Relaxed structures: P63/mmc Tb(0001) on P63mc Ru7B3(0001)

4 cells of Tb(0001) on 1 of Ru7B3(0001), with [2-1-10] along [11-20]; the film is strained by +2.5% and +2.5% in the plane and −1.7% along its normal. The learned potential PET-MAD placed the film on the substrate, for up to three pairs of terminations. DFT then relaxed up to 6 Å on each side of the interface, with the rest of the substrate held and the rest of the film rigid, and the same atoms of each slab alone.

The interface (15 B, 35 Ru and 20 Tb atoms), relaxed in r2SCAN+rVV10:
70
Lattice="7.4536 0 0 -3.7268 6.455 0 0 0 38.4" pbc="T T F"
B 2.046 1.179 7.451
B 5.413 1.178 7.452
B 3.731 4.094 7.453
Ru 0.003 1.609 7.675
Ru -2.332 5.648 7.675
Ru 2.337 5.647 7.677
Ru 3.727 0.47 8.304
Ru 2.274 2.991 8.304
Ru 5.185 2.991 8.301
Ru 0.003 4.304 8.371
B 0.001 2.462 9.541
B -1.594 5.22 9.541
B 1.595 5.223 9.542
Ru 1.399 0.806 9.833
Ru 6.054 0.808 9.832
Ru 3.728 4.838 9.835
Ru 3.724 2.15 10.637
Ru -1.411 3.486 10.733
Ru 1.411 3.488 10.733
Ru -0.001 5.93 10.733
B 2.124 1.225 11.81
B 5.33 1.225 11.809
B 3.726 4.003 11.81
Ru 0 1.571 12.239
Ru -2.366 5.67 12.239
Ru 2.366 5.67 12.239
Ru 3.728 0.563 13.065
Ru 2.351 2.946 13.065
Ru 5.102 2.944 13.066
Ru -0.003 4.304 13.055
B 0 2.447 14.174
B -1.608 5.232 14.176
B 1.607 5.231 14.172
Ru 1.403 0.809 14.539
Ru 6.052 0.809 14.541
Ru 3.727 4.836 14.539
Ru 3.726 2.152 15.438
Ru -1.422 3.481 15.402
Ru 1.423 3.483 15.402
Ru 0.002 5.946 15.403
B 2.116 1.221 16.63
B 5.337 1.221 16.631
B 3.727 4.011 16.629
Ru 0 1.607 16.745
Ru -2.335 5.651 16.748
Ru 2.337 5.652 16.748
Ru 0 4.302 17.506
Ru 3.726 0.507 17.813
Ru 2.304 2.972 17.811
Ru 5.149 2.972 17.812
Tb 0.003 2.166 19.496
Tb -1.837 5.359 19.503
Tb 1.843 5.359 19.501
Tb 3.73 2.145 20.027
Tb 3.729 6.446 22.547
Tb -1.822 3.241 22.589
Tb 1.828 3.24 22.584
Tb 0.003 6.404 22.59
Tb 0.006 2.14 25.311
Tb 3.733 2.14 25.311
Tb -1.857 5.368 25.311
Tb 1.869 5.368 25.311
Tb 1.87 3.212 28.122
Tb 5.597 3.212 28.122
Tb 0.007 6.44 28.122
Tb 3.734 6.44 28.122
Tb 0.005 2.129 30.81
Tb 3.732 2.129 30.81
Tb -1.858 5.356 30.81
Tb 1.869 5.356 30.81

The slab of P63mc Ru7B3(0001) alone (15 B and 35 Ru atoms), relaxed in r2SCAN+rVV10:
50
Lattice="7.4536 0 0 -3.7268 6.455 0 0 0 24" pbc="T T F"
B 2.046 1.179 6.869
B 5.413 1.178 6.871
B 3.731 4.094 6.871
Ru 0.003 1.609 7.093
Ru -2.332 5.648 7.094
Ru 2.337 5.647 7.095
Ru 3.727 0.47 7.723
Ru 2.274 2.991 7.722
Ru 5.185 2.991 7.719
Ru 0.003 4.304 7.79
B 0.001 2.462 8.96
B -1.594 5.22 8.96
B 1.595 5.223 8.96
Ru 1.399 0.806 9.252
Ru 6.054 0.808 9.251
Ru 3.728 4.838 9.253
Ru 3.724 2.15 10.056
Ru -1.411 3.486 10.151
Ru 1.411 3.488 10.151
Ru -0.001 5.93 10.152
B 2.124 1.225 11.228
B 5.33 1.225 11.227
B 3.726 4.003 11.228
Ru 0 1.571 11.657
Ru -2.366 5.67 11.657
Ru 2.366 5.67 11.657
Ru -0.005 4.305 12.435
Ru 3.727 0.58 12.514
Ru 2.364 2.938 12.512
Ru 5.088 2.936 12.515
B -0.002 2.443 13.561
B -1.615 5.235 13.564
B 1.609 5.234 13.56
Ru 1.396 0.808 13.957
Ru 6.052 0.809 13.96
Ru 3.725 4.841 13.957
Ru -1.352 3.525 14.845
Ru 1.348 3.525 14.841
Ru -0.002 5.862 14.845
Ru 3.726 2.152 14.861
B 2.109 1.218 16.074
B 5.342 1.219 16.077
B 3.726 4.019 16.074
Ru -0.002 1.523 16.154
Ru -2.408 5.693 16.152
Ru 2.406 5.695 16.154
Ru 0.001 4.303 16.933
Ru 3.725 0.478 17.123
Ru 2.273 2.99 17.12
Ru 5.175 2.989 17.123

The strained slab of P63/mmc Tb(0001) alone (20 Tb atoms), relaxed in r2SCAN+rVV10:
20
Lattice="7.4536 0 0 -3.7268 6.455 0 0 0 25.6" pbc="T T F"
Tb 0.001 2.131 7.298
Tb 3.729 2.133 7.298
Tb -1.859 5.359 7.297
Tb 1.868 5.356 7.296
Tb 1.867 3.214 9.992
Tb 5.594 3.213 9.992
Tb 0.005 6.443 9.991
Tb 3.731 6.441 9.991
Tb 0.003 2.141 12.804
Tb 3.73 2.141 12.804
Tb -1.86 5.368 12.804
Tb 1.867 5.368 12.804
Tb 1.868 3.213 15.616
Tb 5.594 3.213 15.616
Tb 0.004 6.44 15.616
Tb 3.731 6.44 15.616
Tb 0.003 2.129 18.304
Tb 3.729 2.129 18.304
Tb -1.861 5.357 18.304
Tb 1.866 5.357 18.304

The interface (15 B, 35 Ru and 20 Tb atoms), relaxed in r2SCAN+rVV10:
70
Lattice="7.4536 0 0 -3.7268 6.455 0 0 0 38.4" pbc="T T F"
Ru 3.722 2.145 7.371
Ru -1.298 3.55 7.443
Ru 1.302 3.549 7.443
Ru 0.004 5.793 7.444
B 2.018 1.162 8.023
B 5.436 1.162 8.017
B 3.728 4.12 8.02
Ru 0 1.593 8.697
Ru -2.344 5.653 8.697
Ru 2.346 5.654 8.699
Ru 3.727 0.63 9.583
Ru 2.413 2.906 9.585
Ru 5.037 2.905 9.583
Ru -0.006 4.303 9.601
B 0.001 2.413 10.649
B 1.634 5.247 10.65
B -1.639 5.246 10.655
Ru 1.386 0.799 11.069
Ru 6.066 0.799 11.069
Ru 3.726 4.852 11.07
Ru 3.725 2.151 11.898
Ru -1.373 3.508 11.909
Ru 1.368 3.511 11.91
Ru -0.002 5.885 11.912
B 2.133 1.23 13.035
B 5.319 1.23 13.033
B 3.727 3.99 13.036
Ru 0 1.569 13.374
Ru -2.363 5.666 13.373
Ru 2.366 5.668 13.374
Ru -0.001 4.303 14.209
Ru 3.727 0.499 14.272
Ru 2.296 2.976 14.269
Ru 5.157 2.975 14.271
B 0 2.454 15.31
B -1.599 5.228 15.314
B 1.601 5.225 15.311
Ru 1.383 0.798 15.675
Ru 6.067 0.799 15.674
Ru 3.727 4.856 15.674
Ru -1.372 3.511 16.654
Ru 1.373 3.509 16.654
Ru 0.002 5.887 16.656
Ru 3.73 2.149 16.773
B 2.101 1.216 17.618
B 5.354 1.21 17.621
B 3.73 4.027 17.617
Ru -0.001 1.584 17.963
Ru -2.351 5.663 17.961
Ru 2.358 5.66 17.962
Tb 3.729 0.012 19.506
Tb 1.876 3.224 19.508
Tb 5.585 3.223 19.507
Tb 0.004 0.001 20.185
Tb 0.01 2.247 22.612
Tb 3.733 2.154 22.569
Tb -1.775 5.334 22.609
Tb 1.791 5.332 22.613
Tb 0.005 0.003 25.339
Tb 3.732 0.003 25.339
Tb -1.858 3.231 25.339
Tb 1.869 3.231 25.339
Tb 0.009 2.153 28.151
Tb 3.736 2.153 28.151
Tb -1.854 5.381 28.151
Tb 1.873 5.381 28.151
Tb -1.848 3.224 30.838
Tb 1.879 3.224 30.838
Tb -3.712 6.452 30.838
Tb 0.015 6.452 30.838

The slab of P63mc Ru7B3(0001) alone (15 B and 35 Ru atoms), relaxed in r2SCAN+rVV10:
50
Lattice="7.4536 0 0 -3.7268 6.455 0 0 0 24" pbc="T T F"
Ru 3.722 2.145 6.894
Ru -1.298 3.55 6.966
Ru 1.302 3.549 6.966
Ru 0.004 5.793 6.966
B 2.018 1.162 7.546
B 5.436 1.162 7.54
B 3.728 4.12 7.543
Ru 0 1.593 8.22
Ru -2.344 5.653 8.22
Ru 2.346 5.654 8.221
Ru 3.727 0.63 9.106
Ru 2.413 2.906 9.108
Ru 5.037 2.905 9.105
Ru -0.006 4.303 9.124
B 0.001 2.413 10.172
B -1.639 5.246 10.177
B 1.634 5.247 10.172
Ru 1.386 0.799 10.592
Ru 6.066 0.799 10.592
Ru 3.726 4.852 10.593
Ru 3.725 2.151 11.421
Ru -1.373 3.508 11.432
Ru 1.368 3.511 11.433
Ru -0.002 5.885 11.435
B 2.136 1.229 12.574
B 5.32 1.23 12.571
B 3.729 3.988 12.575
Ru 0.002 1.624 12.898
Ru -2.315 5.638 12.896
Ru 2.319 5.639 12.897
Ru 3.731 0.457 13.795
Ru 2.263 2.995 13.794
Ru 5.196 2.993 13.795
Ru 0.003 4.301 13.811
Ru 1.395 0.797 15.038
Ru 6.065 0.8 15.038
B 0.005 2.504 15.025
Ru 3.732 4.845 15.038
B -1.551 5.197 15.022
B 1.559 5.196 15.025
Ru 3.731 2.148 15.99
Ru -1.552 3.403 16.285
Ru 1.563 3.4 16.293
Ru 0.002 6.096 16.285
B 2.136 1.228 17.053
B 5.323 1.229 17.052
Ru 0.003 1.526 17.124
B 3.731 3.989 17.053
Ru -2.405 5.69 17.126
Ru 2.406 5.687 17.125
